Relaxed structures: NiSi on Si(110), with segregated Se

The contact is strained to fit the semiconductor's face, in one or more orientations, and the learned potential PET-MAD chose the terminations. DFT then relaxed each cell, with the semiconductor's middle held.

A periodic cell with two interfaces (Ni48Se4Si148), relaxed in r2SCAN:
200
Lattice="0 5.4397 0 -15.3857 0 0 -5.1833 -2.7226 38.9393" pbc="T T T"
Si -13.462 2.72 0
Si -9.616 2.72 0
Si -5.77 2.72 0
Si -1.923 2.72 0
Si -11.539 4.08 0
Si -7.693 4.08 0
Si -3.846 4.08 0
Si 0 4.08 0
Si -15.386 0 1.923
Si -11.539 0 1.923
Si -7.693 0 1.923
Si -3.846 0 1.923
Si -13.462 1.36 1.923
Si -9.616 1.36 1.923
Si -5.77 1.36 1.923
Si -1.923 1.36 1.923
Si -13.462 2.72 3.846
Si -9.616 2.72 3.846
Si -5.77 2.72 3.846
Si -1.923 2.72 3.846
Si -15.386 4.08 3.846
Si -11.539 4.08 3.846
Si -7.693 4.08 3.846
Si -3.846 4.08 3.846
Si -7.686 0.018 5.747
Si -15.388 0.001 5.753
Si -11.54 0.014 5.762
Si -3.864 -0.006 5.791
Si -1.936 1.347 5.762
Si -13.461 1.361 5.774
Si -9.61 1.373 5.777
Si -5.777 1.385 5.809
Si -15.383 4.032 7.634
Si -13.441 2.708 7.71
Si -1.94 2.69 7.691
Si -9.615 2.78 7.673
Si -11.536 4.096 7.673
Si -3.861 4.058 7.719
Si -7.694 4.157 7.69
Si -5.793 2.74 7.771
Si -15.365 0.028 9.462
Si -7.768 0.211 9.524
Si -11.499 -0.02 9.609
Si -1.974 1.245 9.563
Si -13.403 1.31 9.62
Si -9.714 1.502 9.629
Si -3.915 -0.069 9.671
Si -5.738 1.417 9.749
Se -15.332 3.915 11.239
Se -7.727 4.106 11.247
Si -1.95 2.64 11.411
Si -13.308 2.439 11.689
Si -9.704 2.721 11.676
Si -3.672 4.184 11.717
Si -11.706 4.257 11.667
Si -5.234 2.29 11.943
Si -9.345 1.044 13.448
Ni -7.7 -0.578 13.548
Si -14.302 1.085 13.499
Ni -10.291 4.269 13.533
Si -4.245 0.892 13.555
Ni -5.052 4.156 13.595
Ni -15.277 4.396 13.591
Ni -2.557 -0.562 13.701
Ni -12.721 -0.55 13.698
Si -11.968 2.637 13.744
Si -6.803 2.712 13.655
Si -16.972 2.778 13.695
Si -16.298 0.013 15.226
Si -6.095 -0.009 15.15
Ni -7.802 1.476 15.205
Ni -2.646 1.472 15.234
Ni -15.42 2.166 15.229
Si -13.784 3.683 15.248
Si -8.669 3.701 15.189
Si -11.158 0.02 15.268
Ni -10.316 2.177 15.266
Ni -5.219 2.156 15.313
Si -3.518 3.605 15.258
Ni -12.902 1.457 15.398
Ni -7.668 -0.555 16.925
Ni -2.547 -0.567 16.909
Si -4.246 0.916 16.94
Si -9.351 0.956 16.946
Si -17.049 2.683 16.931
Si -6.848 2.702 16.913
Ni -5.134 4.209 16.917
Ni -12.803 -0.561 16.967
Si -14.537 0.93 16.967
Si -11.909 2.741 16.972
Ni -15.375 4.196 16.957
Ni -10.208 4.217 16.964
Si -16.335 -0.017 18.63
Si -11.174 0.003 18.628
Si -6.076 -0.016 18.619
Ni -12.885 1.48 18.62
Ni -7.763 1.485 18.644
Ni -2.645 1.48 18.632
Ni -5.216 2.168 18.603
Si -13.768 3.645 18.629
Si -8.604 3.671 18.641
Si -3.513 3.657 18.593
Ni -15.467 2.16 18.664
Ni -10.304 2.171 18.655
Ni -15.373 -1.239 20.329
Ni -10.228 -1.239 20.317
Ni -5.11 -1.234 20.305
Ni -12.791 -0.559 20.285
Ni -7.657 -0.551 20.346
Ni -17.954 -0.548 20.293
Si -14.49 0.926 20.321
Si -4.269 0.952 20.308
Si -17.085 2.724 20.32
Si -11.923 2.704 20.319
Si -6.797 2.705 20.329
Si -9.36 0.939 20.357
Si -16.35 0.025 21.976
Si -11.209 -0.033 22.017
Si -6.025 -0.015 22.035
Ni -18.051 1.5 21.984
Ni -12.883 1.48 21.992
Ni -7.739 1.492 22.032
Ni -15.455 2.162 21.981
Ni -10.326 2.156 22.04
Ni -5.205 2.167 22.023
Si -8.626 3.639 22.009
Si -13.72 3.653 21.983
Si -3.522 3.678 22.002
Ni -15.356 -1.257 23.549
Ni -7.653 -0.558 23.634
Ni -10.226 -1.242 23.714
Ni -5.071 -1.238 23.743
Ni -17.943 -0.537 23.68
Ni -12.838 -0.547 23.718
Si -9.354 0.89 23.69
Si -14.475 0.968 23.701
Si -17.1 2.746 23.678
Si -11.96 2.74 23.722
Si -4.204 0.987 23.759
Si -6.778 2.717 23.797
Si -16.293 -0.078 25.203
Ni -15.536 2.177 25.25
Ni -10.316 2.164 25.246
Si -6.069 0 25.292
Si -11.287 0.065 25.252
Si -13.955 -1.627 25.448
Ni -7.82 1.443 25.352
Ni -17.968 1.557 25.412
Ni -12.98 1.683 25.357
Ni -5.173 2.15 25.4
Si -8.627 3.619 25.393
Si -3.526 -1.669 25.498
Si -7.638 -0.423 27.003
Si -9.2 1.47 27.229
Si -14.952 -0.275 27.254
Si -18.553 0.007 27.27
Si -16.552 1.543 27.278
Si -10.921 -0.072 27.535
Se -12.924 1.201 27.707
Se -5.144 1.39 27.698
Si -7.135 -1.299 29.195
Si -14.857 -1.405 29.322
Si -18.545 -1.215 29.316
Si -16.76 2.704 29.336
Si -8.958 2.655 29.274
Si -10.899 -1.47 29.381
Si -5.105 2.935 29.421
Si -12.895 2.754 29.481
Si -14.819 -0.01 31.233
Si -7.081 0.022 31.173
Si -9.013 1.339 31.223
Si -10.934 -0.027 31.253
Si -18.646 0.063 31.271
Si -12.877 1.315 31.307
Si -16.724 1.377 31.269
Si -5.18 1.439 31.252
Si -7.099 -1.336 33.132
Si -9.012 2.713 33.15
Si -14.8 -1.359 33.166
Si -10.939 -1.374 33.178
Si -18.651 -1.348 33.164
Si -16.721 2.733 33.179
Si -12.873 2.72 33.188
Si -5.189 2.737 33.195
Si -18.646 -0.003 35.093
Si -14.799 -0.003 35.093
Si -10.953 -0.003 35.093
Si -7.107 -0.003 35.093
Si -16.723 1.357 35.093
Si -12.876 1.357 35.093
Si -9.03 1.357 35.093
Si -5.183 1.357 35.093
Si -18.646 -1.363 37.016
Si -14.799 -1.363 37.016
Si -10.953 -1.363 37.016
Si -7.107 -1.363 37.016
Si -16.723 2.717 37.016
Si -12.876 2.717 37.016
Si -9.03 2.717 37.016
Si -5.183 2.717 37.016

A periodic cell with two interfaces (Ni41Se2Si116), relaxed in r2SCAN:
159
Lattice="0 5.4397 0 -11.5393 0 0 2.9728 -1.411 40.8989" pbc="T T T"
Si -9.616 2.72 0
Si -5.77 2.72 0
Si -1.923 2.72 0
Si -7.693 4.08 0
Si -3.846 4.08 0
Si 0 4.08 0
Si -7.693 0 1.923
Si -3.846 0 1.923
Si 0 0 1.923
Si -9.616 1.36 1.923
Si -5.77 1.36 1.923
Si -1.923 1.36 1.923
Si -9.616 2.72 3.846
Si -5.77 2.72 3.846
Si -1.923 2.72 3.846
Si -7.693 4.08 3.846
Si -3.846 4.08 3.846
Si 0 4.08 3.846
Si 0.003 0.023 5.736
Si -7.683 -0.013 5.791
Si -3.868 -0.006 5.771
Si -9.597 1.358 5.768
Si -5.777 1.373 5.793
Si -1.944 1.354 5.767
Si 0 4.038 7.589
Si -9.594 2.716 7.693
Si -1.945 2.743 7.67
Si -7.676 4.09 7.747
Si -3.873 4.099 7.709
Si -5.778 2.699 7.759
Si -0.041 0.048 9.388
Si -3.813 0.057 9.611
Si -9.631 1.306 9.588
Si -1.918 1.414 9.601
Si -7.699 -0.026 9.72
Si -5.779 1.384 9.745
Se -0.009 4.116 11.308
Si -9.71 2.566 11.549
Si -3.669 4.139 11.491
Si -5.632 2.89 11.593
Si -1.918 2.538 11.682
Si -7.87 4.038 11.658
Si -2.952 -0.366 13.536
Ni -1.468 1.414 13.624
Si 0.742 2.222 13.65
Ni -6.629 3.909 13.634
Si -8.694 -0.456 13.688
Si -5.21 2.123 13.74
Ni -0.816 3.994 13.657
Ni -7.305 1.276 13.9
Si -0.072 0.244 15.008
Si -5.862 0.138 15.09
Ni -3.675 1.207 15.12
Si -2.232 3.028 15.063
Ni -10.159 3.919 15.127
Ni -4.389 3.878 15.122
Ni -9.452 1.198 15.22
Si -8 2.993 15.167
Ni -1.496 1.277 16.546
Si -2.981 -0.507 16.647
Si -8.76 -0.508 16.704
Ni -7.248 1.248 16.691
Si -5.075 2.227 16.686
Si 0.66 2.23 16.684
Ni -0.8 4.007 16.663
Ni -6.56 3.979 16.774
Si -5.841 0.256 18.196
Si -0.15 0.269 18.169
Ni -9.472 1.202 18.197
Ni -3.65 1.202 18.163
Si -7.994 2.941 18.203
Si -2.169 2.938 18.165
Ni -10.172 3.941 18.231
Ni -4.353 3.931 18.229
Si -8.742 -0.481 19.719
Si -2.956 -0.474 19.717
Ni -7.26 1.266 19.729
Si -5.063 2.214 19.706
Si 0.672 2.217 19.72
Ni -6.559 3.979 19.677
Ni -0.799 3.982 19.704
Ni -1.502 1.276 19.779
Si -5.846 0.238 21.226
Si -0.08 0.226 21.243
Ni -9.447 1.217 21.245
Si -7.951 2.973 21.222
Si -2.208 2.991 21.244
Ni -4.382 3.925 21.183
Ni 1.392 3.919 21.224
Ni -3.684 1.215 21.273
Si -8.739 -0.493 22.745
Ni -7.256 1.267 22.723
Ni -1.501 1.265 22.706
Si -3.01 -0.516 22.779
Si 0.671 2.236 22.759
Si -5.072 2.265 22.776
Ni -6.552 3.996 22.762
Ni -0.813 3.987 22.784
Ni -9.451 1.202 24.235
Si -7.973 2.971 24.248
Ni 1.392 3.948 24.244
Si -5.867 0.264 24.271
Si -0.106 0.275 24.28
Ni -3.679 1.197 24.251
Si -2.209 2.951 24.312
Ni -4.387 3.922 24.385
Ni -0.773 4.008 25.73
Ni -7.291 1.267 25.795
Si -5.138 2.182 25.848
Si 0.688 2.244 25.814
Ni -6.562 4.015 25.792
Si -8.79 -0.481 25.87
Si -3.004 -0.426 25.867
Ni -1.46 1.282 25.873
Si -8.003 3.025 27.165
Ni -9.443 1.231 27.258
Ni -3.767 1.279 27.335
Si -2.205 2.954 27.289
Ni -4.391 3.838 27.284
Ni 1.382 3.825 27.339
Si -5.885 0.168 27.403
Si 0.072 0.191 27.466
Ni -2.016 -0.328 27.956
Si -0.506 3.508 28.912
Si -4.752 2.681 29.235
Si 0.902 1.57 29.283
Si -6.559 1.174 29.438
Si -8.457 2.561 29.382
Se -2.744 1.257 29.67
Si 1.028 0.083 31.211
Si -8.594 4.076 31.22
Si -0.834 4.099 31.212
Si -6.595 -0.137 31.34
Si -4.725 3.892 31.287
Si -2.855 -0.186 31.467
Si -0.851 2.674 33.132
Si -6.664 1.287 33.215
Si 1.074 1.328 33.198
Si -4.726 2.606 33.236
Si -8.569 2.703 33.164
Si -2.78 1.3 33.264
Si -6.655 -0.055 35.14
Si 1.051 -0.048 35.117
Si -8.568 4.025 35.121
Si -4.724 4.028 35.123
Si -0.861 4.011 35.098
Si -2.78 -0.072 35.157
Si -6.643 1.309 37.053
Si -2.797 1.309 37.053
Si 1.05 1.309 37.053
Si -8.567 2.669 37.053
Si -4.72 2.669 37.053
Si -0.874 2.669 37.053
Si -6.643 -0.051 38.976
Si -2.797 -0.051 38.976
Si 1.05 -0.051 38.976
Si -8.567 4.029 38.976
Si -4.72 4.029 38.976
Si -0.874 4.029 38.976

A periodic cell with two interfaces (Ni71Se4Si197), relaxed in r2SCAN:
272
Lattice="0 5.4397 0 -19.2322 0 0 -8.6731 -2.6339 41.0086" pbc="T T T"
Si -17.309 2.72 0
Si -13.463 2.72 0
Si -9.616 2.72 0
Si -5.77 2.72 0
Si -1.923 2.72 0
Si -15.386 4.08 0
Si -11.539 4.08 0
Si -7.693 4.08 0
Si -3.846 4.08 0
Si 0 4.08 0
Si -19.232 0 1.923
Si -15.386 0 1.923
Si -11.539 0 1.923
Si -7.693 0 1.923
Si -3.846 0 1.923
Si -17.309 1.36 1.923
Si -13.463 1.36 1.923
Si -9.616 1.36 1.923
Si -5.77 1.36 1.923
Si -1.923 1.36 1.923
Si -17.309 2.72 3.846
Si -13.462 2.72 3.846
Si -9.616 2.72 3.846
Si -5.77 2.72 3.846
Si -1.923 2.72 3.846
Si -19.232 4.08 3.846
Si -15.386 4.08 3.846
Si -11.539 4.08 3.846
Si -7.693 4.08 3.846
Si -3.846 4.08 3.846
Si -19.232 0.021 5.744
Si -15.398 0.025 5.738
Si -11.543 -0.003 5.765
Si -7.674 -0.027 5.797
Si -3.843 -0.02 5.767
Si -9.606 1.338 5.76
Si -5.755 1.34 5.785
Si -17.311 1.386 5.787
Si -13.472 1.364 5.792
Si -1.931 1.363 5.785
Si -19.235 4.09 7.637
Si -13.52 2.748 7.717
Si -9.594 2.693 7.68
Si -1.915 2.727 7.721
Si -17.307 2.756 7.723
Si -11.565 4.031 7.659
Si -7.634 3.994 7.704
Si -15.403 4.14 7.658
Si -3.852 4.058 7.687
Si -5.737 2.626 7.765
Si -11.65 0.125 9.41
Si -9.537 1.122 9.431
Si -19.216 0.047 9.504
Si -3.798 0.011 9.578
Si -15.401 0.078 9.562
Si -7.619 -0.22 9.696
Si -21.127 1.396 9.679
Si -17.323 1.425 9.683
Si -13.512 1.508 9.729
Si -5.778 1.297 9.772
Si -3.678 4.045 11.442
Si -19.2 4.107 11.383
Si -15.542 4.115 11.43
Se -9.473 2.189 11.468
Se -11.863 4.377 11.478
Si -21.026 2.67 11.713
Si -17.367 2.684 11.731
Si -5.538 2.605 11.801
Si -13.7 2.717 11.882
Si -7.663 4.064 11.851
Si -19.135 0.377 13.01
Si -15.722 0.399 13.036
Si -6.459 0.362 13.04
Si -3.296 0.359 13.026
Si -9.05 0.39 13.074
Si -12.319 0.403 13.245
Ni -20.817 1.644 13.771
Ni -17.449 1.644 13.789
Ni -19.118 3.622 13.78
Ni -15.8 3.642 13.838
Ni -6.404 3.6 13.768
Ni -3.186 3.636 13.816
Ni -14.071 1.655 13.876
Ni -4.866 1.669 13.914
Ni -12.495 3.617 13.995
Ni -9.026 3.691 14.015
Ni -10.693 1.575 14.2
Ni -7.724 1.58 14.399
Si -20.774 -0.543 14.733
Si -17.464 -0.55 14.732
Si -14.144 -0.55 14.8
Si -10.778 -0.625 14.921
Si -4.799 -0.545 14.854
Si -7.589 -0.53 15.215
Si -22.357 2.245 15.549
Si -19.137 2.197 15.5
Si -15.811 2.187 15.539
Si -12.477 2.182 15.677
Si -6.138 2.394 15.777
Si -9.258 2.292 15.853
Ni -19.132 4.36 16.431
Ni -20.757 0.931 16.51
Ni -17.495 0.937 16.477
Ni -14.18 0.929 16.55
Ni -22.329 4.37 16.531
Ni -15.854 4.359 16.463
Ni -12.545 4.35 16.574
Ni -9.289 -1.038 16.746
Ni -10.896 0.928 16.733
Ni -4.59 0.965 16.683
Ni -5.998 -1.034 16.847
Ni -7.617 0.99 16.913
Si -20.708 3.067 17.446
Si -17.508 3.099 17.38
Si -14.229 3.098 17.445
Si -10.949 3.111 17.604
Si -4.463 3.028 17.709
Si -7.654 3.158 17.744
Si -19.123 0.361 18.166
Si -15.887 0.394 18.161
Si -22.197 0.315 18.327
Si -12.598 0.393 18.272
Si -9.314 0.412 18.445
Si -6.02 0.425 18.545
Ni -17.531 1.665 19.133
Ni -19.134 3.675 19.11
Ni -15.914 3.679 19.061
Ni -14.278 1.65 19.181
Ni -12.641 3.673 19.168
Ni -20.634 1.649 19.265
Ni -10.992 1.653 19.31
Ni -22.077 3.677 19.346
Ni -9.329 3.681 19.308
Ni -7.688 1.665 19.45
Ni -6.027 3.686 19.405
Ni -4.384 1.665 19.491
Si -17.526 -0.468 20.061
Si -14.3 -0.512 20.07
Si -11.009 -0.519 20.186
Si -7.708 -0.513 20.323
Si -20.526 -0.425 20.313
Si -4.418 -0.484 20.395
Si -15.937 2.238 20.796
Si -12.663 2.19 20.863
Si -19.022 2.304 20.918
Si -9.372 2.212 21.007
Si -22.054 2.244 21.143
Si -6.072 2.221 21.112
Ni -15.973 -1.06 21.7
Ni -12.672 -1.08 21.752
Ni -14.341 0.946 21.772
Ni -9.39 -1.064 21.89
Ni -11.034 0.948 21.894
Ni -17.472 0.962 21.87
Ni -18.892 -1.068 21.97
Ni -6.103 -1.059 22.006
Ni -7.743 0.966 22.025
Ni -22.068 -1.05 22.057
Ni -23.696 0.971 22.124
Ni -20.428 0.961 22.102
Si -14.341 3.114 22.635
Si -11.055 3.102 22.759
Si -17.327 3.022 22.922
Si -7.777 3.119 22.917
Si -23.724 3.125 23.021
Si -20.462 3.101 23.016
Si -12.716 0.419 23.432
Si -15.839 0.289 23.498
Si -9.426 0.415 23.591
Si -6.164 0.398 23.737
Si -22.103 0.395 23.796
Si -18.827 0.385 23.77
Ni -12.76 3.688 24.292
Ni -14.312 1.664 24.364
Ni -11.124 1.675 24.509
Ni -15.661 3.674 24.539
Ni -9.467 3.669 24.485
Ni -7.848 1.651 24.639
Ni -18.833 3.648 24.645
Ni -6.212 3.668 24.626
Ni -23.771 1.647 24.727
Ni -20.468 1.643 24.738
Ni -17.155 1.647 24.717
Ni -22.112 3.666 24.689
Si -11.151 -0.508 25.261
Si -14.122 -0.341 25.427
Si -23.803 -0.532 25.622
Si -20.454 -0.523 25.649
Si -17.208 -0.512 25.604
Si -7.897 -0.512 25.555
Si -12.772 2.318 26.115
Si -9.582 2.176 26.257
Si -22.132 2.149 26.424
Si -15.364 2.132 26.423
Si -18.801 2.191 26.405
Si -6.278 2.192 26.38
Ni -11.272 0.845 27.024
Ni -15.471 -1.07 27.091
Ni -9.748 -1.073 27.08
Ni -7.934 0.927 27.249
Ni -22.147 -1.075 27.337
Ni -18.743 -1.08 27.337
Ni -6.314 -1.074 27.283
Ni -23.846 0.911 27.33
Ni -17.169 0.942 27.304
Ni -13.744 0.676 27.434
Ni -20.442 0.905 27.364
Se -12.094 -1.301 27.762
Si -8.126 3.184 28.029
Si -23.864 3.117 28.077
Si -20.439 3.12 28.106
Si -16.973 3.127 28.093
Si -15.037 -0.22 29.13
Si -10.128 -0.038 29.133
Si -6.58 -0.005 29.307
Si -22.162 -0.004 29.368
Si -18.54 -0.011 29.359
Se -12.424 1.277 29.536
Si -8.394 1.468 29.607
Si -23.984 1.42 29.702
Si -20.352 1.422 29.732
Si -16.678 1.376 29.654
Si -14.5 -1.288 31.203
Si -10.511 -1.252 31.191
Si -12.494 2.884 31.287
Si -18.35 -1.268 31.379
Si -22.144 -1.246 31.406
Si -6.696 -1.242 31.358
Si -16.437 2.805 31.481
Si -8.597 2.829 31.484
Si -24.036 2.831 31.552
Si -20.255 2.828 31.575
Si -14.43 0.074 33.191
Si -10.593 0.083 33.193
Si -12.511 1.476 33.214
Si -25.973 0.093 33.309
Si -22.144 0.094 33.343
Si -18.299 0.083 33.317
Si -24.059 1.442 33.413
Si -20.22 1.427 33.421
Si -16.365 1.421 33.356
Si -8.669 1.437 33.354
Si -25.995 -1.274 35.234
Si -18.274 -1.281 35.238
Si -14.42 -1.256 35.184
Si -10.612 -1.254 35.183
Si -16.341 2.809 35.248
Si -12.516 2.788 35.199
Si -22.138 -1.278 35.252
Si -24.066 2.826 35.285
Si -20.207 2.823 35.285
Si -8.692 2.814 35.251
Si -25.982 0.086 37.162
Si -22.136 0.086 37.162
Si -18.289 0.086 37.162
Si -14.443 0.086 37.162
Si -10.596 0.086 37.162
Si -24.059 1.446 37.162
Si -20.212 1.446 37.162
Si -16.366 1.446 37.162
Si -12.52 1.446 37.162
Si -8.673 1.446 37.162
Si -25.982 -1.274 39.085
Si -22.136 -1.274 39.085
Si -18.289 -1.274 39.085
Si -14.443 -1.274 39.085
Si -10.596 -1.274 39.085
Si -24.059 2.806 39.085
Si -20.212 2.806 39.085
Si -16.366 2.806 39.085
Si -12.52 2.806 39.085
Si -8.673 2.806 39.085

A periodic cell with two interfaces (Ni64Se4Si190), relaxed in r2SCAN:
258
Lattice="3.8464 5.4397 0 -11.5393 10.8794 0 -1.4203 2.538 40.1468" pbc="T T T"
Si -1.923 2.72 0
Si 1.923 2.72 0
Si -3.846 4.08 0
Si 0 4.08 0
Si -5.77 8.159 0
Si -1.923 8.159 0
Si -7.693 9.519 0
Si -3.846 9.519 0
Si -5.77 13.599 0
Si -7.693 14.959 0
Si -3.846 5.44 1.923
Si 0 5.44 1.923
Si -5.77 6.8 1.923
Si -1.923 6.8 1.923
Si 1.923 6.8 1.923
Si -7.693 10.879 1.923
Si -3.846 10.879 1.923
Si -9.616 12.239 1.923
Si -5.77 12.239 1.923
Si -7.693 16.319 1.923
Si -1.923 2.72 3.846
Si -3.846 4.08 3.846
Si 0 4.08 3.846
Si -5.77 8.159 3.846
Si -1.923 8.159 3.846
Si -7.693 9.519 3.846
Si -3.846 9.519 3.846
Si -9.616 13.599 3.846
Si -5.77 13.599 3.846
Si -7.693 14.959 3.846
Si -0.051 5.457 5.719
Si 1.912 6.746 5.701
Si -9.595 12.202 5.71
Si -3.883 5.434 5.783
Si -5.777 6.842 5.832
Si -1.971 6.814 5.778
Si -7.675 10.852 5.803
Si -3.831 10.87 5.825
Si -5.748 12.229 5.805
Si -7.674 16.295 5.773
Si -0.049 4.011 7.545
Si -9.616 13.646 7.524
Si -1.976 2.666 7.572
Si -3.89 4.046 7.696
Si -1.973 8.145 7.729
Si -7.636 14.88 7.661
Si -5.763 8.225 7.793
Si -7.71 9.531 7.776
Si -3.841 9.584 7.837
Si -5.73 13.518 7.792
Si 1.901 6.573 9.326
Si -9.675 12.247 9.337
Si -0.066 5.304 9.455
Si -7.653 16.265 9.535
Si -3.935 5.417 9.608
Si -1.956 6.674 9.575
Si -5.764 6.895 9.74
Si -7.74 10.959 9.678
Si -3.785 10.897 9.86
Si -5.77 12.265 9.851
Se -2.1 2.56 11.105
Se -9.718 13.564 11.263
Si -0.185 3.983 11.369
Si -1.795 7.787 11.601
Si -0.414 9.663 11.599
Si -8.533 10.151 11.743
Si -7.058 15.732 11.739
Si -2.994 9.883 11.916
Si -5.959 13.474 11.931
Si -5.626 7.549 12.053
Ni -9.907 11.959 13.128
Ni -5.156 5.48 13.242
Ni -3.439 8.009 13.182
Ni -7.709 8.553 13.225
Ni -0.594 4.634 13.4
Ni 1.296 7.294 13.384
Si -5.233 9.46 13.379
Si 1.694 5.087 13.54
Ni -5.543 11.681 13.472
Ni -7.935 14.713 13.454
Si -0.328 2.339 13.635
Si -3.312 11.836 13.571
Si -1.216 6.827 13.745
Si -3.062 4.162 13.791
Si -7.714 10.908 13.823
Si -6.059 13.646 14.383
Si -2.016 9.2 14.706
Si -3.823 6.452 14.794
Si -10.558 10.548 14.826
Si -8.702 13.105 14.829
Ni -0.059 8.012 15.41
Si -6.6 8.223 15.379
Si 0.19 4.09 15.464
Ni -1.883 5.304 15.496
Si 2.039 6.797 15.462
Ni -4.298 8.687 15.503
Si -4.67 10.943 15.526
Ni -8.481 9.486 15.609
Ni -2.296 11.401 15.591
Ni -10.906 12.688 15.621
Ni -9.009 15.389 15.626
Ni -6.775 11.953 15.708
Ni -1.275 3.06 17.006
Ni 0.637 5.768 17.011
Ni -3.734 6.493 17.03
Ni -1.812 9.211 17.004
Si -3.297 4.204 17.089
Si -1.369 6.951 17.123
Ni -6.113 9.845 17.058
Ni -10.476 10.542 17.086
Ni -4.133 12.615 17.075
Ni -8.538 13.259 17.094
Si -6.156 13.732 17.174
Si -8.146 11.01 17.307
Si -4.147 8.671 17.787
Si -2.191 11.388 17.843
Si -8.936 15.464 17.846
Si -10.861 12.743 17.858
Si -0.061 4.216 18.561
Si 1.86 6.949 18.568
Si -6.746 8.295 18.638
Si -4.851 11.019 18.606
Si -2.824 5.943 19.132
Si -0.917 8.671 19.138
Si -9.566 10.008 19.183
Si -7.622 12.742 19.198
Ni -2.439 3.691 19.28
Ni -0.498 6.414 19.265
Ni -5.283 13.202 19.329
Ni -4.782 7.119 19.391
Ni -2.896 9.825 19.376
Ni -7.202 10.48 19.351
Ni -9.609 13.914 19.385
Ni -7.704 16.63 19.389
Ni 0.008 4.261 20.797
Ni -4.295 4.918 20.774
Ni 1.939 6.981 20.821
Ni -2.411 7.623 20.757
Ni -9.123 11.707 20.763
Ni -7.181 14.431 20.759
Ni -6.695 8.327 20.883
Ni -4.75 11.052 20.87
Si -4.368 8.799 21.017
Si -2.427 11.511 21.012
Si -11.109 12.879 20.953
Si -9.167 15.614 20.964
Si -2.34 3.723 21.545
Si -0.446 6.448 21.509
Si -7.129 10.527 21.586
Si -5.205 13.234 21.582
Si -1.155 8.796 22.305
Si -9.796 10.159 22.301
Si -7.871 12.878 22.29
Si -3.043 6.073 22.361
Si -10.583 14.615 22.84
Si -5.821 7.797 23.026
Si -8.727 17.336 22.977
Ni -1.076 4.902 23.091
Ni 0.784 7.567 23.073
Ni -3.456 8.252 23.117
Ni -7.826 8.979 23.137
Si -3.891 10.542 23.061
Ni -1.53 10.976 23.144
Ni -5.916 11.684 23.142
Ni -10.192 12.366 23.057
Ni -8.254 15.083 23.057
Ni -0.405 2.801 24.445
Ni 1.293 5.268 24.536
Ni -9.713 10.241 24.519
Ni -7.818 12.943 24.527
Si -2.515 3.806 24.617
Ni -2.888 6.066 24.645
Ni -1.041 8.794 24.556
Ni -5.303 9.449 24.652
Si -7.376 10.66 24.684
Ni -3.278 12.181 24.737
Si -5.377 13.393 24.684
Si -0.588 6.531 24.769
Si -10.019 12.526 25.325
Si -8.173 15.086 25.31
Si -3.36 8.304 25.352
Si -1.319 10.997 25.442
Si -8.82 17.427 25.767
Si 0.535 3.851 26.325
Si -5.968 7.931 26.4
Si -4.123 10.594 26.358
Si -6.852 12.42 26.511
Si -0.023 8.366 26.576
Si -8.875 9.669 26.606
Ni -1.637 3.077 26.673
Ni -6.59 10.125 26.748
Ni -6.946 16.344 26.681
Si -1.948 5.299 26.768
Ni -4.629 12.902 26.762
Ni 0.518 6.208 26.924
Ni -2.028 9.278 26.905
Ni -3.742 6.752 26.966
Ni -8.806 13.691 27.018
Si -1.557 7.213 28.094
Si -4.192 4.88 28.229
Si -8.934 17.621 28.224
Si -7.829 15.377 28.422
Si -10.198 15.498 28.406
Si -5.389 6.979 28.543
Si -2.923 10.541 28.544
Si -6.998 10.791 28.778
Se -9.001 12.093 28.879
Se -5.083 12.211 29.044
Si -1.422 2.509 30.303
Si 0.443 9.318 30.291
Si -1.423 7.876 30.406
Si -3.253 9.354 30.537
Si -10.99 14.692 30.471
Si -5.233 8.098 30.568
Si -7.23 14.831 30.618
Si -7.122 9.47 30.691
Si -9.053 13.406 30.809
Si -5.244 13.642 30.818
Si -3.348 5.193 32.312
Si 0.522 5.243 32.372
Si -5.217 6.632 32.416
Si -1.425 6.55 32.354
Si -3.299 10.729 32.448
Si -9.154 17.577 32.359
Si -7.246 16.216 32.49
Si -7.139 10.764 32.601
Si -9.112 12.009 32.622
Si -5.213 12.11 32.573
Si -1.443 2.549 34.345
Si -1.414 7.933 34.315
Si 0.484 9.346 34.321
Si -11.054 14.802 34.345
Si -5.218 7.962 34.368
Si -7.138 9.32 34.427
Si -3.308 9.343 34.362
Si -9.133 13.454 34.436
Si -5.253 13.47 34.445
Si -7.207 14.799 34.376
Si -3.343 5.258 36.3
Si 0.503 5.258 36.3
Si -5.267 6.618 36.3
Si -1.42 6.618 36.3
Si -7.19 10.697 36.3
Si -3.343 10.697 36.3
Si -9.113 12.057 36.3
Si -5.267 12.057 36.3
Si -7.19 16.137 36.3
Si -9.113 17.497 36.3
Si -1.42 2.538 38.224
Si -5.267 7.978 38.224
Si -1.42 7.978 38.224
Si -7.19 9.338 38.224
Si -3.343 9.338 38.224
Si 0.503 9.338 38.224
Si -9.113 13.417 38.224
Si -5.267 13.417 38.224
Si -11.036 14.777 38.224
Si -7.19 14.777 38.224
